Relaxed structures: Be3La2P4

In Be3La2P4, a fraction x of the P atoms was replaced by As. Every composition used one cell of 9 atoms with 4 of these sites, and the atoms and the lattice relaxed.

Be3La2P4 (P-6m2), relaxed in PBE (VASP):
{"group": "P-6m2", "cell": {"a": 7.411, "c": 4.222}, "sites": [["Be", "3j", 0.159, 0.318, 0], ["La", "1d", "1/3", "2/3", 0.5], ["La", "1f", "2/3", "1/3", 0.5], ["P", "1a", 0, 0, 0], ["P", "3j", 0.0027, 0.5013, 0]]}
